Relaxed point defects in Al2HfO5 (Cmcm)

Each is one defect in a periodic cell, named by the atoms that it adds and removes. Nearby atoms may have rearranged, and its site needn't be the most stable one. Unless it was free, the lattice is the bulk crystal's, which may come from another functional.

One interstitial H atom (Al20HHf10O50, charge +1), loosely relaxed in r2SCAN:
81
Lattice="0 -9.5151 0 0 0 10.2164 -9.086 -4.7576 0" pbc="T T T"
Al -3.6 -8.267 0.389
Al -5.485 -3.51 0.389
Al 0 -8.255 0.515
Al -7.246 -8.203 0.536
Al -1.839 -3.444 0.536
O -9.085 -7.744 0.612
O -5.37 -7.719 0.624
O -3.715 -2.962 0.623
O -7.268 -12.477 0.691
O -1.817 -7.718 0.692
O -3.677 -9.919 1.105
O -5.41 -5.162 1.105
O -7.264 -9.906 1.203
O -1.82 -5.148 1.203
O 0.001 -0.422 1.161
O -7.249 -7.406 2.412
O -1.837 -2.649 2.41
Hf -3.641 -11.306 2.513
Hf -5.442 -6.548 2.514
Hf -0.002 -1.874 2.505
Hf -7.275 -11.294 2.606
O 0 -7.448 2.613
Hf -1.812 -6.536 2.607
O -5.47 -12.113 2.759
O -3.615 -7.356 2.759
O -3.551 -9.884 3.897
O -9.085 -5.246 3.931
O -5.535 -5.127 3.898
O -7.248 -9.902 4.005
O -1.837 -5.144 4.006
Al 0.001 -8.333 4.446
O -5.522 -7.698 4.451
O 0 -2.99 4.461
O -3.563 -2.94 4.451
O -7.364 -12.415 4.559
Al -3.662 -8.189 4.562
O -1.72 -7.657 4.559
Al -5.423 -3.433 4.562
Al -7.276 -8.239 4.692
Al -1.809 -3.481 4.693
Al -3.587 -10.797 5.512
Al -5.498 -6.041 5.513
Al -7.156 -10.838 5.644
Al -1.928 -6.081 5.645
Al 0.001 -1.297 5.606
O -5.373 -11.335 5.707
O -3.712 -6.578 5.707
O -7.29 -6.571 5.793
O -1.796 -1.812 5.794
O 0 -6.168 5.933
O -9.084 -13.822 6.184
O -3.662 -9.132 6.198
O -5.423 -4.375 6.198
O -7.24 -9.131 6.321
H 0 -5.27 6.332
O -1.845 -4.373 6.322
O -7.267 -11.712 7.484
O -1.817 -6.954 7.484
Hf -3.641 -7.763 7.619
Hf -5.442 -3.006 7.617
Hf -0.001 -7.778 7.674
Hf -7.262 -7.717 7.733
O -9.085 -6.876 7.737
Hf -1.822 -2.959 7.733
O -5.444 -6.909 7.774
O -3.641 -2.151 7.776
O -3.604 -9.172 9.002
O -5.483 -4.414 9.002
O -7.271 -9.146 9.103
O 0.001 -9.148 9.076
O -1.814 -4.387 9.103
O -5.525 -11.357 9.538
O -3.561 -6.598 9.538
O -7.252 -6.584 9.623
O 0 -6.593 9.572
O -1.833 -1.826 9.623
Al -3.674 -10.863 9.678
Al -5.412 -6.106 9.679
Al 0 -1.34 9.732
Al -7.28 -10.804 9.81
Al -1.806 -6.045 9.811

One interstitial H atom (Al20HHf10O50, charge -1), loosely relaxed in r2SCAN:
81
Lattice="0 -9.5151 0 0 0 10.2164 -9.086 -4.7576 0" pbc="T T T"
Al -7.267 -8.255 0.473
Al -3.689 -8.185 0.456
Al -0.023 -8.186 0.512
Al -5.43 -3.429 0.508
Al -1.762 -3.424 0.461
O -7.268 -12.498 0.622
O -9.026 -7.673 0.626
O -5.507 -7.674 0.626
O -1.87 -7.669 0.568
O -3.585 -2.912 0.568
O -7.267 -9.934 1.148
O -3.635 -9.88 1.084
O -5.286 -5.12 1.128
O -1.819 -5.122 1.085
O -0.164 -0.362 1.128
O -5.426 -12.127 2.419
O -0.027 -7.371 2.413
Hf -7.272 -11.351 2.54
Hf -3.585 -11.288 2.472
O -3.692 -7.332 2.538
Hf -1.863 -6.529 2.473
H -7.27 -5.378 2.5
O -1.76 -2.575 2.526
O -7.269 -7.66 2.645
Hf -8.918 -6.457 2.574
Hf -5.622 -6.456 2.573
O -3.652 -9.863 3.863
O -1.798 -5.105 3.865
O -7.268 -9.98 3.971
O -5.312 -5.141 4.014
O -0.139 -0.384 4.015
O -1.808 -7.672 4.389
O -3.641 -2.915 4.387
O -7.269 -12.507 4.463
Al -3.642 -8.165 4.522
O -5.447 -7.691 4.487
Al -1.809 -3.409 4.527
O -0.005 -2.934 4.485
Al -7.269 -8.249 4.552
Al -0.033 -8.236 4.663
Al -5.419 -3.479 4.661
Al -3.637 -10.768 5.465
Al -1.813 -6.011 5.468
Al -7.269 -10.843 5.617
Al -5.43 -6.083 5.629
Al -0.023 -1.325 5.629
O -5.414 -11.334 5.728
O -3.568 -6.557 5.725
O -0.036 -6.576 5.731
O -7.269 -6.536 5.704
O -1.882 -1.801 5.727
O -7.268 -9.135 6.233
O -3.609 -9.115 6.185
O -1.843 -4.357 6.189
O -0.031 -9.128 6.296
O -5.421 -4.37 6.294
O -5.446 -6.909 7.493
O -0.006 -2.149 7.495
O -7.268 -11.634 7.55
Hf -7.271 -7.72 7.616
Hf -3.625 -7.73 7.609
Hf -1.823 -2.972 7.613
Hf -9.085 -12.475 7.678
Hf -5.452 -2.96 7.676
O -1.813 -6.895 7.789
O -3.637 -2.138 7.793
O -7.267 -9.129 9.042
O -3.682 -9.118 9.012
O -1.77 -4.36 9.016
O -9.05 -13.869 9.061
O -5.488 -4.354 9.058
O -3.695 -6.557 9.517
O -7.266 -6.531 9.506
O -1.756 -1.799 9.521
O -9.058 -11.315 9.573
O -5.481 -11.316 9.573
Al -7.269 -10.816 9.748
Al -3.617 -10.819 9.653
Al -1.835 -6.06 9.655
Al -9.081 -6.02 9.765
Al -5.455 -6.019 9.764

One interstitial H atom (Al20HHf10O50, charge -3), loosely relaxed in r2SCAN:
81
Lattice="0 -9.5151 0 0 0 10.2164 -9.086 -4.7576 0" pbc="T T T"
Al -7.296 -8.249 0.379
Al -9.071 -12.911 0.54
Al -3.629 -8.195 0.487
Al -5.488 -3.492 0.505
O -7.274 -12.447 0.618
O -5.511 -7.745 0.639
Al -1.834 -3.379 0.555
O -3.664 -2.919 0.586
O -9.058 -7.656 0.684
O -1.805 -7.717 0.683
O -7.42 -9.898 1.058
O -3.513 -9.894 1.093
O -5.484 -5.215 1.097
O -1.833 -5.108 1.138
O -9.042 -5.102 1.236
O -9.031 -12.055 2.521
Hf -7.114 -11.205 2.524
Hf -3.828 -11.222 2.501
O -3.633 -7.353 2.485
Hf -5.468 -6.574 2.546
Hf -1.785 -6.528 2.542
O -5.474 -2.916 2.475
O -1.882 -2.578 2.478
H -5.466 -10.13 2.576
Hf -0.047 -1.781 2.602
O -7.302 -7.37 2.724
O -3.472 -9.876 3.922
O -7.45 -9.908 3.999
O -5.414 -5.196 3.976
O -1.844 -5.11 3.97
O -0.031 -0.365 3.964
O -5.41 -7.749 4.438
O -1.801 -7.706 4.398
O -3.682 -2.912 4.423
O -7.249 -12.443 4.462
O -0.073 -2.908 4.497
Al -9.065 -12.94 4.617
Al -7.274 -8.203 4.574
Al -3.604 -8.206 4.612
Al -5.469 -3.5 4.608
Al -1.88 -3.407 4.608
Al -3.665 -10.773 5.504
Al -9.082 -6.046 5.628
O -5.449 -11.322 5.735
Al -7.329 -10.831 5.658
O -7.229 -6.581 5.676
O -3.585 -6.588 5.725
Al -5.397 -6.093 5.661
Al -1.824 -5.968 5.665
O -1.89 -1.75 5.746
O -0.059 -6.573 5.751
O -8.92 -13.875 6.222
O -7.248 -9.111 6.238
O -3.796 -9.139 6.205
O -5.427 -4.363 6.256
O -1.889 -4.253 6.251
O -9.062 -6.864 7.466
O -7.295 -11.604 7.643
Hf -3.352 -7.86 7.649
Hf -7.225 -7.687 7.602
O -5.444 -6.815 7.648
Hf -0.309 -7.848 7.68
O -1.837 -6.437 7.704
Hf -5.509 -2.936 7.666
Hf -1.818 -2.862 7.673
O -3.664 -2.115 7.82
O -7.315 -9.124 8.982
O -8.976 -13.877 9.145
O -3.797 -9.119 9.086
O -5.474 -4.363 9.052
O -1.782 -4.227 9.106
O -7.296 -6.585 9.539
O -5.506 -11.309 9.588
Al -7.338 -10.847 9.619
O -3.618 -6.576 9.614
O -0.056 -6.569 9.576
Al -5.433 -6.09 9.624
Al -1.826 -5.955 9.643
O -1.755 -1.738 9.596
Al -3.662 -10.814 9.678
Al -9.057 -5.994 9.842

One interstitial H atom (Al20HHf10O50, charge -2, atomic moments summing to 0.6 μB), loosely relaxed in r2SCAN:
81
Lattice="0 -9.5151 0 0 0 10.2164 -9.086 -4.7576 0" pbc="T T T"
Al -7.312 -8.236 0.37
Al -3.637 -8.165 0.51
Al -5.463 -3.495 0.493
Al -9.039 -12.873 0.561
O -7.198 -12.43 0.619
O -5.554 -7.73 0.642
O -1.804 -7.655 0.605
Al -1.85 -3.36 0.562
O -3.702 -2.9 0.59
O -9.05 -7.633 0.655
O -7.394 -9.87 1.081
O -3.53 -9.876 1.09
O -5.519 -5.185 1.148
O -9.022 -5.085 1.21
O -1.839 -5.082 1.153
O -9.028 -12.032 2.38
O -3.629 -7.356 2.381
O -1.884 -2.537 2.412
Hf -7.106 -11.202 2.542
Hf -3.826 -11.196 2.534
Hf -1.785 -6.532 2.497
H -5.464 -10.112 2.552
Hf -5.468 -6.596 2.562
O -5.462 -2.903 2.606
Hf -0.048 -1.762 2.59
O -7.31 -7.366 2.755
O -1.839 -5.093 3.908
O -7.465 -9.911 3.999
O -3.466 -9.888 3.975
O -5.401 -5.212 3.976
O -0.055 -0.368 3.979
O -1.796 -7.684 4.367
O -7.304 -12.451 4.468
O -5.385 -7.75 4.451
O -3.647 -2.924 4.456
O -0.091 -2.919 4.484
Al -7.296 -8.202 4.566
Al -5.465 -3.495 4.562
Al -1.874 -3.421 4.637
Al -9.079 -12.985 4.689
Al -3.597 -8.245 4.684
Al -1.819 -6.003 5.493
Al -7.327 -10.842 5.634
Al -3.655 -10.805 5.583
Al -5.408 -6.102 5.634
Al -0.014 -1.311 5.64
O -5.466 -11.326 5.712
O -7.251 -6.588 5.666
O -3.549 -6.585 5.731
O -0.094 -6.574 5.771
O -1.867 -1.778 5.777
O -7.271 -9.128 6.233
O -5.432 -4.376 6.238
O -8.971 -13.902 6.273
O -3.76 -9.149 6.266
O -1.861 -4.352 6.256
O -7.335 -11.679 7.546
O -9.074 -6.905 7.491
O -5.403 -6.894 7.512
Hf -7.231 -7.703 7.584
Hf -5.504 -2.958 7.635
Hf -3.484 -7.729 7.674
Hf -0.182 -7.737 7.7
Hf -1.818 -2.941 7.671
O -3.656 -2.14 7.711
O -1.836 -6.603 7.976
O -7.291 -9.122 8.978
O -9.073 -13.85 9.123
O -3.659 -9.092 9.065
O -5.477 -4.369 9.052
O -1.804 -4.26 9.127
O -5.485 -11.263 9.498
O -7.286 -6.551 9.489
O -9.047 -11.298 9.606
O -3.711 -6.551 9.641
O -1.782 -1.747 9.572
Al -7.283 -10.806 9.698
Al -3.648 -10.79 9.683
Al -5.478 -6.057 9.735
Al -1.819 -5.988 9.717
Al -9.076 -5.983 9.815

One interstitial H atom (Al20HHf10O50, atomic moments summing to 0.6 μB), loosely relaxed in r2SCAN:
81
Lattice="0 -9.5151 0 0 0 10.2164 -9.086 -4.7576 0" pbc="T T T"
Al -7.268 -8.23 0.445
Al -3.663 -8.212 0.426
Al -1.788 -3.452 0.431
Al -0.004 -8.18 0.504
Al -5.448 -3.424 0.501
O -7.268 -12.472 0.621
O -9.049 -7.688 0.641
O -5.485 -7.688 0.641
O -1.852 -7.693 0.574
O -3.602 -2.936 0.573
O -7.267 -9.893 1.148
O -3.627 -9.895 1.081
O -1.826 -5.137 1.083
O -5.41 -5.128 1.162
O -0.04 -0.37 1.163
O -5.447 -12.125 2.421
O -0.005 -7.366 2.415
Hf -7.27 -11.304 2.539
Hf -3.624 -11.292 2.476
Hf -1.826 -6.534 2.477
H -7.27 -5.031 2.457
O -1.805 -2.611 2.539
O -7.269 -7.459 2.643
O -3.646 -7.368 2.551
Hf -9.07 -6.54 2.576
Hf -5.469 -6.54 2.576
O -3.645 -9.879 3.872
O -1.804 -5.121 3.875
O -7.269 -9.928 3.959
O -5.407 -5.144 3.976
O -0.045 -0.387 3.977
O -1.792 -7.693 4.394
O -3.657 -2.936 4.392
O -7.269 -12.479 4.453
O -5.43 -7.705 4.475
O -0.023 -2.947 4.474
Al -7.269 -8.215 4.577
Al -3.615 -8.192 4.556
Al -1.836 -3.436 4.561
Al -0.013 -8.233 4.66
Al -5.438 -3.474 4.657
Al -3.642 -10.784 5.48
Al -1.808 -6.027 5.482
Al -7.269 -10.829 5.612
Al -5.437 -6.086 5.626
Al -0.016 -1.328 5.627
O -5.42 -11.333 5.732
O -7.269 -6.556 5.694
O -3.575 -6.567 5.71
O -0.031 -6.575 5.734
O -1.876 -1.81 5.712
O -7.269 -9.13 6.234
O -3.602 -9.127 6.198
O -1.85 -4.369 6.201
O -0.031 -9.135 6.279
O -5.421 -4.378 6.277
O -5.447 -6.902 7.503
O -0.004 -2.143 7.505
O -7.268 -11.645 7.55
Hf -7.269 -7.724 7.614
Hf -3.626 -7.733 7.61
Hf -1.823 -2.976 7.614
Hf 0 -7.725 7.674
Hf -5.451 -2.969 7.672
O -1.816 -6.901 7.784
O -3.634 -2.145 7.786
O -7.268 -9.127 9.036
O -3.675 -9.13 9.005
O -1.777 -4.371 9.009
O -9.057 -13.877 9.072
O -5.481 -4.363 9.069
O -7.268 -6.554 9.526
O -3.695 -6.564 9.538
O -1.756 -1.806 9.54
O -9.058 -11.315 9.568
O -5.48 -11.316 9.567
Al -3.622 -10.834 9.646
Al -1.831 -6.075 9.647
Al -7.268 -10.806 9.747
Al -9.073 -6.027 9.762
Al -5.463 -6.028 9.761

One O vacancy (Al24Hf12O59), relaxed in r2SCAN:
95
Lattice="3.6344 -9.5151 0 9.086 4.7576 0 21.8063 9.5151 10.2164" pbc="T T T"
Al 12.751 -3.484 0.391
Al 10.932 1.263 0.396
Al 5.423 -3.433 0.481
Al 3.588 1.316 0.499
Al 7.263 1.326 0.524
Al 9.091 -3.438 0.556
O 10.994 -2.978 0.628
O 7.212 -2.94 0.634
O 5.375 1.815 0.615
O 9.165 1.788 0.616
O 5.416 -7.691 0.729
O 3.613 -2.93 0.704
O 10.997 -0.395 1.092
O 9.16 4.37 1.102
O 9.035 -5.151 1.163
O 5.39 -5.104 1.199
O 3.593 -0.355 1.201
O 7.236 -0.382 1.157
O 9.135 -2.635 2.398
O 7.254 2.149 2.357
Hf 11.016 -1.789 2.491
Hf 9.077 2.977 2.51
Hf 9.057 -6.55 2.56
Hf 7.316 -1.779 2.562
Hf 14.411 -1.782 2.582
Hf 12.715 2.971 2.596
O 16.304 -2.625 2.685
O 10.893 2.154 2.697
O 14.557 2.156 2.687
O 12.682 -5.104 3.914
O 10.927 -0.357 3.884
O 14.463 -0.355 3.944
O 18.225 -0.403 3.983
O 12.683 4.397 3.953
O 16.413 4.362 3.993
O 20.011 1.823 4.377
O 18.124 6.576 4.421
O 14.443 -2.927 4.465
O 12.696 1.834 4.515
O 16.427 1.799 4.492
O 14.589 6.555 4.49
Al 16.329 -3.415 4.555
Al 10.874 1.347 4.559
Al 14.541 1.349 4.577
Al 18.219 1.269 4.662
Al 21.768 1.313 4.67
Al 16.373 6.018 4.71
Al 20.002 3.525 5.483
Al 18.157 8.25 5.509
Al 14.491 -1.271 5.559
Al 18.195 -1.34 5.635
Al 16.397 3.416 5.64
Al 12.691 3.467 5.581
O 16.301 -1.801 5.679
O 14.53 2.974 5.702
O 20.052 -1.82 5.778
O 18.277 2.931 5.752
O 21.747 2.966 5.818
O 19.923 7.727 5.753
O 19.944 5.168 6.217
O 23.612 5.154 6.226
O 21.75 9.91 6.216
O 18.247 0.369 6.283
O 21.76 0.386 6.271
O 16.421 5.117 6.311
O 27.249 2.607 7.442
O 25.459 7.368 7.463
Hf 25.435 1.79 7.601
Hf 23.631 6.561 7.606
Hf 21.792 1.779 7.72
O 23.612 2.635 7.728
Hf 19.971 6.532 7.673
Hf 27.27 6.548 7.675
O 21.794 7.395 7.664
Hf 25.431 11.31 7.69
O 19.988 2.615 7.907
O 18.163 7.371 7.875
O 25.499 0.363 9.002
O 23.675 5.128 9
O 27.194 5.149 9.086
O 30.904 5.138 9.106
O 25.353 9.905 9.098
O 29.085 9.902 9.081
O 25.501 2.928 9.505
O 23.674 7.687 9.523
O 28.967 2.963 9.589
O 27.171 7.725 9.594
O 29.104 12.458 9.634
Al 23.659 3.431 9.67
Al 30.88 3.433 9.721
O 30.929 7.7 9.656
Al 21.831 8.188 9.688
Al 29.068 8.197 9.722
Al 27.223 3.508 9.825
Al 25.418 8.257 9.822
